Relaxed surfaces of Ca3B12Si4 (Cmmm)

Miller indices refer to the conventional cell with roughly a = 4.2 Å, b = 28.4 Å, c = 4.2 Å. A slab's termination, or an adsorbate's site, needn't be the most stable one. Unless it was free, the lattice is the bulk crystal's, which may come from another functional.

A (010) slab with Si4 beyond the crystal's formula (24 B, 6 Ca and 12 Si atoms), relaxed in r2SCAN:
42
Lattice="5.802 0 0 0.0534 5.8017 0 0 0 30.7161" pbc="T T F"
Si 0.941 4.906 7.866
Si 5.101 0.707 8.474
Si 0.037 2.9 8.902
Si 2.955 5.791 8.902
Si 1.973 1.931 10.063
Si 3.906 3.846 10.063
Ca 1.391 4.452 11.523
Ca 4.44 1.374 11.602
B 1.533 1.52 12.026
B 4.322 4.282 12.026
B 0.599 0.592 13.245
B 5.257 5.209 13.245
B 2.331 0.589 13.29
B 0.616 2.329 13.288
B 2.347 2.323 13.34
B 3.511 3.477 13.34
B 5.245 3.476 13.29
B 3.521 5.207 13.288
B 1.462 1.447 14.528
B 4.395 4.353 14.528
Ca 4.365 1.45 15.358
Ca 1.491 4.351 15.358
B 1.466 1.454 16.189
B 4.388 4.349 16.189
B 0.581 0.578 17.376
B 2.311 0.572 17.428
B 0.597 2.312 17.426
B 5.262 3.496 17.428
B 3.538 5.226 17.426
B 5.272 5.226 17.376
B 2.329 2.308 17.471
B 3.526 3.494 17.471
B 1.394 1.381 18.69
B 4.461 4.42 18.69
Ca 4.289 1.527 19.114
Ca 1.59 4.251 19.194
Si 0.954 0.969 20.653
Si 4.877 4.857 20.653
Si 2.89 0.001 21.814
Si 5.827 2.911 21.814
Si 3.628 2.194 22.242
Si 2.04 3.796 22.85

A (010) slab (24 B, 6 Ca and 8 Si atoms), relaxed in r2SCAN:
38
Lattice="4.0837 0 0 0 8.2428 0 0 0 30.7161" pbc="T T F"
Si 2.042 1.173 9.048
Si 2.042 7.069 9.049
Si 0 2.009 9.979
Si 0 6.233 9.979
Ca 2.042 4.122 11.36
Ca 2.042 0.001 11.735
B 0 2.031 12.024
B 0 6.212 12.024
B 0 0.833 13.328
B 1.219 2.068 13.283
B 2.865 2.068 13.283
B 0 3.295 13.271
B 0 4.949 13.271
B 1.219 6.175 13.283
B 2.865 6.175 13.283
B 0 7.411 13.328
B 0 2.075 14.526
B 0 6.168 14.526
Ca 2.042 4.122 15.292
Ca 2.042 0 15.424
B 0 2.046 16.19
B 0 6.196 16.19
B 0 0.827 17.445
B 1.219 2.053 17.433
B 2.865 2.053 17.433
B 0 3.289 17.388
B 0 4.954 17.388
B 1.219 6.189 17.433
B 2.865 6.189 17.433
B 0 7.416 17.445
B 0 2.09 18.692
B 0 6.152 18.692
Ca 2.042 4.121 18.981
Ca 2.042 0 19.356
Si 0 2.113 20.737
Si 0 6.131 20.737
Si 2.042 2.948 21.668
Si 2.042 5.295 21.667

A (010) slab with B22Ca6Si2 beyond the crystal's formula (46 B, 12 Ca and 10 Si atoms), relaxed in r2SCAN:
68
Lattice="4.0837 0 0 0 8.2428 0 0 0 40.019" pbc="T T F"
Ca 2.042 2.257 9.03
Ca 2.042 5.98 9.029
Si 0 8.24 9.028
B 0 4.119 9.485
B 0 1.245 10.727
B 0 6.993 10.726
B 1.231 8.24 10.746
B 2.853 8.24 10.746
B 0 2.896 10.777
B 1.214 4.119 10.783
B 2.869 4.119 10.783
B 0 5.342 10.776
B 0 8.24 11.95
B 0 4.12 12.022
Ca 2.042 2.047 12.801
Ca 2.042 6.19 12.801
B 0 8.239 13.619
B 0 4.12 13.672
B 0 1.231 14.847
B 0 7.006 14.849
B 0 2.884 14.872
B 1.22 4.118 14.919
B 2.864 4.118 14.919
B 0 5.352 14.875
B 1.22 8.239 14.883
B 2.864 8.239 14.883
B 0 8.242 16.118
B 0 4.117 16.151
Ca 2.042 2.051 16.67
Ca 2.042 6.183 16.673
Si 0 4.104 18.142
Si 0 8.241 18.115
Si 2.042 0.001 19.339
Si 2.042 4.118 19.357
Si 2.042 2.06 20.68
Si 2.042 6.186 20.662
Si 0 2.062 21.904
Si 0 6.199 21.877
Ca 2.042 0.01 23.349
Ca 2.042 4.12 23.345
B 0 2.062 23.901
B 0 6.187 23.868
B 1.22 2.064 25.136
B 2.864 2.064 25.136
B 0 4.951 25.144
B 1.22 6.186 25.1
B 2.864 6.186 25.1
B 0 7.419 25.147
B 0 0.83 25.172
B 0 3.298 25.17
B 0 6.184 26.347
B 0 2.065 26.4
Ca 2.042 0.014 27.218
Ca 2.042 4.113 27.218
B 0 6.184 27.997
B 0 2.064 28.069
B 0 4.962 29.243
B 1.214 6.185 29.236
B 2.869 6.185 29.236
B 0 7.408 29.242
B 0 0.816 29.292
B 1.231 2.063 29.272
B 2.853 2.063 29.272
B 0 3.311 29.293
B 0 6.185 30.534
Si 0 2.063 30.99
Ca 2.042 4.324 30.99
Ca 2.042 8.046 30.989

A (010) slab with B12Ca3 beyond the crystal's formula (24 B, 6 Ca and 4 Si atoms), relaxed in r2SCAN:
34
Lattice="4.0837 0 0 0 4.1214 0 0 0 37.1374" pbc="T T F"
Ca 2.042 0 7.524
B 0 2.061 7.988
B 0 0.837 9.286
B 1.213 2.061 9.289
B 2.871 2.061 9.289
B 0 3.285 9.286
B 0 2.061 10.537
Ca 2.042 0 11.309
B 0 2.061 12.208
B 0 0.827 13.421
B 0 3.294 13.421
B 1.219 2.061 13.461
B 2.865 2.061 13.461
B 0 2.061 14.695
Ca 2.042 0 15.237
Si 0 2.061 16.69
Si 2.042 2.061 17.91
Si 2.042 0 19.228
Si 0 0 20.447
Ca 2.042 2.061 21.901
B 0 0 22.442
B 1.219 0 23.676
B 2.865 0 23.676
B 0 1.233 23.716
B 0 2.888 23.716
B 0 0 24.929
Ca 2.042 2.061 25.828
B 0 0 26.6
B 1.213 0 27.848
B 2.871 0 27.848
B 0 1.224 27.851
B 0 2.897 27.851
B 0 0 29.15
Ca 2.042 2.061 29.613

A (010) slab with Ca2Si4 beyond the crystal's formula (12 B, 5 Ca and 8 Si atoms), relaxed in r2SCAN:
25
Lattice="4.0837 0 0 0 4.1214 0 0 0 36.028" pbc="T T F"
Ca 2.042 0 8.132
Si 0 2.061 8.833
Si 2.042 2.061 10.226
Si 2.042 0 11.5
Si 0 0 12.704
Ca 2.042 2.061 14.135
B 0 0 14.694
B 1.219 0 15.929
B 2.864 0 15.929
B 0 1.235 15.967
B 0 2.887 15.967
B 0 0 17.183
Ca 2.042 2.061 18.014
B 0 0 18.845
B 1.219 0 20.099
B 2.864 0 20.099
B 0 1.235 20.061
B 0 2.887 20.061
B 0 0 21.334
Ca 2.042 2.061 21.893
Si 0 0 23.324
Si 2.042 0 24.528
Si 2.042 2.061 25.802
Si 0 2.061 27.195
Ca 2.042 0 27.896

A (010) slab with Ca2Si4 beyond the crystal's formula (24 B, 8 Ca and 12 Si atoms), relaxed in r2SCAN:
44
Lattice="4.1214 0 0 0 8.1674 0 0 0 36.028" pbc="T T F"
Ca 0 0.1 9.216
Si 2.061 6.563 10.293
Si 0 2.01 11.451
Si 0 6.052 11.518
Si 2.061 0.529 11.588
Si 0 4.011 12.644
Si 0 8.105 12.772
Ca 2.061 6.085 14.107
Ca 2.061 2.078 14.16
B 0 0.014 14.74
B 0 4.065 14.667
B 0 2.863 15.934
B 1.233 4.084 15.948
B 2.888 4.084 15.948
B 0 5.302 15.901
B 0 6.942 15.947
B 0 1.221 15.975
B 1.234 8.165 15.973
B 2.887 8.165 15.973
B 0 4.097 17.162
B 0 8.152 17.204
Ca 2.061 2.042 18.014
Ca 2.061 6.126 18.014
B 0 4.099 18.824
B 0 8.155 18.866
B 1.233 -0.001 20.08
B 2.888 -0.001 20.08
B 0 1.221 20.094
B 0 2.862 20.053
B 1.234 4.086 20.055
B 2.887 4.086 20.055
B 0 5.309 20.081
B 0 6.949 20.127
B 0 4.07 21.288
B 0 0.018 21.361
Ca 2.061 2.006 21.868
Ca 2.061 6.166 21.921
Si 0 4.146 23.256
Si 0 0.073 23.384
Si 2.061 3.555 24.44
Si 0 6.199 24.51
Si 0 2.074 24.577
Si 2.061 5.688 25.735
Ca 0 3.984 26.812
